Relaxed structures from a DFT study of an O vacancy near the interface of monoclinic HfO2(001) on amorphous SiO2

They can include metastable forms and reference structures, such as a clean host or a free molecule. Learned potentials proposed many of the starting structures, and made any amorphous part.

A reaction's end (HHf50O177Si39, charge +1), relaxed in HSE06:
267
Lattice="11.4649 0 0 0.1224 11.5557 0 0 0 26.6217" pbc="T T T"
O 10.507 1.822 0.106
O 0.534 4.076 0.055
O 2.886 8.643 0.086
O 7.95 8.826 0.1
O 3.461 11.323 0.093
O 1.196 6.732 0.226
O 6.157 4.15 0.31
O 2.792 2.297 0.512
O 9.644 5.294 0.527
O 0.597 9.303 0.512
O 7.465 0.255 0.617
O 5.468 7.018 0.749
Hf 5.701 11.398 0.652
Hf 3.559 6.784 0.933
Hf 10.005 9.014 0.967
Hf 0.792 2.233 1.218
Hf 7.759 4.491 1.244
Hf 9.13 0.792 1.403
Hf 4.724 3.193 1.383
Hf 2.409 10.098 1.546
Hf 0.131 5.586 1.583
Hf 6.825 7.999 1.67
O 1.199 0.315 1.781
O 8.311 2.688 1.816
O 3.617 4.91 1.764
O 5.852 9.736 1.885
O 10.632 7.354 2.011
O 5.47 1.456 2.366
O 10.129 10.695 2.402
O 0.908 3.778 2.544
O 7.746 6.172 2.461
O 3.282 8.357 2.566
O 10.826 1.749 2.741
O 8.617 8.674 2.725
O 6.305 4.027 2.826
O 1.664 6.269 2.841
O 3.848 10.962 2.793
O 3.536 2.854 3.223
O 10.325 5.12 3.235
O 8.143 0.561 3.284
O 1.246 9.739 3.27
O 5.885 7.585 3.486
Hf 0.216 0 3.647
Hf 7.142 2.293 3.676
Hf 2.621 4.621 3.689
Hf 9.496 6.972 3.705
Hf 4.835 9.351 3.739
Hf 3.969 1.057 4.021
Hf 10.857 3.357 4.149
Hf 1.765 7.936 4.124
Hf 8.666 10.307 4.095
Hf 6.315 5.696 4.164
O 1.933 0.794 4.417
O 8.853 3.043 4.509
O 4.319 5.396 4.486
O 6.654 10.034 4.465
O 11.222 7.571 4.575
O 5.857 1.322 5.038
O 1.302 3.645 5.106
O 8.212 5.939 5.114
O 10.541 10.563 5.053
O 3.637 8.258 5.158
O 11.15 1.477 5.344
O 6.599 3.786 5.384
O 2.063 6.083 5.428
O 8.953 8.393 5.388
O 4.376 10.727 5.352
O 3.59 2.058 5.898
O 1.359 8.982 5.924
O 8.278 11.313 5.928
O 10.496 4.386 5.964
O 5.957 6.608 6.048
Hf 1.592 1.751 6.275
Hf 8.479 4.067 6.33
Hf 10.854 8.63 6.342
Hf 6.28 10.975 6.287
Hf 3.93 6.366 6.365
Hf 9.899 0.438 6.7
Hf 5.31 2.762 6.703
Hf 3.104 9.67 6.731
Hf 0.766 5.075 6.781
Hf 7.696 7.36 6.783
O 8.959 2.249 7.141
O 4.36 4.543 7.147
O 6.717 9.141 7.114
O 2.128 11.458 7.051
O 11.293 6.856 7.234
O 6.2 1.066 7.664
O 1.641 3.365 7.721
O 10.864 10.298 7.657
O 8.56 5.669 7.76
O 3.996 7.975 7.764
O 4.779 10.535 7.938
O 0.095 1.302 7.963
O 7.006 3.637 7.985
O 2.45 5.926 8.048
O 9.35 8.205 8.074
O 8.813 0.102 8.523
O 4.265 2.441 8.534
O 2.006 9.318 8.505
O 11.155 4.716 8.644
O 6.652 7.046 8.68
Hf 7.886 1.89 8.895
Hf 5.667 8.821 8.933
Hf 1.085 11.122 8.869
Hf 3.305 4.207 8.964
Hf 10.223 6.512 9.069
Hf 4.69 0.613 9.281
Hf 9.36 9.877 9.341
Hf 0.147 2.895 9.373
Hf 7.071 5.209 9.4
Hf 2.504 7.569 9.417
O 2.691 0.285 9.671
O 7.392 9.55 9.739
O 9.619 2.466 9.873
O 5.06 4.909 9.87
O 0.535 7.141 9.885
O 11.251 10.105 10.222
O 6.563 0.86 10.266
O 1.996 3.201 10.324
O 8.915 5.364 10.361
O 4.417 7.74 10.388
O 7.298 3.304 10.523
O 5.135 10.239 10.517
O 0.444 0.985 10.567
O 2.788 5.609 10.665
O 9.729 7.82 10.828
O 4.294 1.657 11.069
O 2.124 8.857 11.091
O 8.967 10.969 11.144
O 11.248 3.848 11.305
Hf 2.306 1.227 11.529
O 6.679 6.131 11.519
Hf 9.19 3.647 11.563
Hf 4.675 5.928 11.626
Hf 0.156 8.336 11.626
Hf 7.055 10.482 11.605
Hf 6.098 2.232 11.797
Hf 3.863 9.483 11.902
Hf 10.742 11.544 11.864
Hf 1.521 4.626 12.027
O 2.995 11.144 12.333
Hf 8.337 7.007 12.367
O 7.513 8.772 12.364
O 4.961 3.887 12.519
O 1.409 6.902 12.582
O 10.99 9.826 12.733
O 9.625 1.66 12.805
O 7.178 0.728 12.874
O 2.472 2.928 12.872
O 7.637 3.131 13.028
O 9.477 5.07 12.972
O 3.981 7.687 12.978
O 5.441 10.535 13.09
O 0.659 0.654 13.194
O 3.17 5.38 13.31
O 10.529 7.168 13.452
O 4.728 1.62 13.597
Si 8.235 1.746 13.643
Si 3.944 3.126 13.564
Si 2.683 6.902 13.589
Si 10.87 5.396 13.823
Si 5.008 0.08 14.241
H 10.61 7.797 14.182
O 7.951 6.874 14.308
O 1.594 9.841 14.293
Si 0.804 11.29 14.513
O 3.842 3.514 15.082
O 2.311 7.429 15.069
O 10.773 10.988 15.119
O 3.902 11.074 15.082
O 8.183 1.718 15.261
O 6.121 0.291 15.375
O 10.671 5.112 15.434
O 9.04 8.948 15.483
Si 1.638 8.82 15.56
Si 8.243 7.529 15.732
O 1.494 0.422 15.752
O 11.55 8.611 15.946
Si 10.341 9.714 16.035
Si 6.877 1.423 16.23
Si 2.898 11.159 16.328
O 5.993 2.78 16.415
Si 4.599 3.618 16.496
O 6.871 7.786 16.503
O 4.769 5.199 16.743
O 2.455 9.626 16.706
O 9.117 6.631 16.771
Si 10.37 5.636 16.953
O 0.2 6.445 17.481
O 10.138 10.186 17.535
O 3.429 0.367 17.572
O 3.558 3.013 17.555
O 4.622 7.743 17.644
O 7.198 0.809 17.685
Si 6.138 8.324 17.816
O 6.392 9.908 17.842
Si 4.229 6.188 17.915
O 10.1 4.526 18.137
O 2.655 6.043 18.128
Si 3.094 1.729 18.398
O 1.518 1.746 18.696
Si 1.2 6.327 18.739
Si 7.039 11.113 18.707
Si 10.047 10.578 19.091
O 5.01 5.681 19.228
O 6.668 7.731 19.237
O 10.788 0.353 19.334
O 8.465 10.764 19.404
O 1.218 7.689 19.582
O 3.973 1.748 19.729
Si 10.736 4.314 19.651
O 0.677 5.121 19.675
Si 0.403 1.437 19.832
O 5.922 11.39 19.831
O 11.023 2.784 20.035
O 10.715 9.408 19.985
Si 6.154 6.441 20.064
O 7.385 5.449 20.308
O 1.827 10.055 20.448
Si 0.698 8.884 20.505
Si 4.817 0.774 20.692
O 9.793 4.85 20.852
O 1.185 0.931 21.173
O 5.846 1.679 21.531
Si 8.342 4.991 21.523
O 5.462 6.809 21.486
O 3.805 11.505 21.537
Si 2.206 11.177 21.568
O 5.243 4.175 21.977
O 7.767 3.569 22.113
O 0.549 8.429 22.054
Si 6.267 2.981 22.365
Si 5.046 5.675 22.563
O 8.318 6.158 22.671
O 1.726 10.56 23.008
O 3.555 5.798 23.102
Si 0.752 9.294 23.405
O 6.023 5.815 23.843
O 6.08 2.473 23.902
O 10.789 9.79 23.949
Si 7.417 6.584 23.968
O 7.142 8.148 24.237
O 10.152 0.68 24.329
O 11.236 2.973 24.421
O 1.721 4.648 24.365
O 8.296 10.395 24.488
O 3.548 1.423 24.587
Si 3.227 5.154 24.558
O 1.339 8.377 24.598
O 10.731 5.493 24.762
Si 9.822 10.747 24.795
Si 4.826 2.422 24.896
O 4.156 3.878 24.94
Si 0.341 4.342 25.065
Si 11.104 1.598 25.207
O 8.165 6.011 25.291
Si 7.292 9.392 25.278
O 1.143 1.075 25.678
O 3.452 6.206 25.703
O 5.962 10.179 25.705
Si 9.698 6.201 25.773
Si 2.779 1.094 25.977
O 10.157 7.705 26.017
Si 1.387 8.207 26.195
O 5.223 1.82 26.369
O 9.98 10.75 26.415
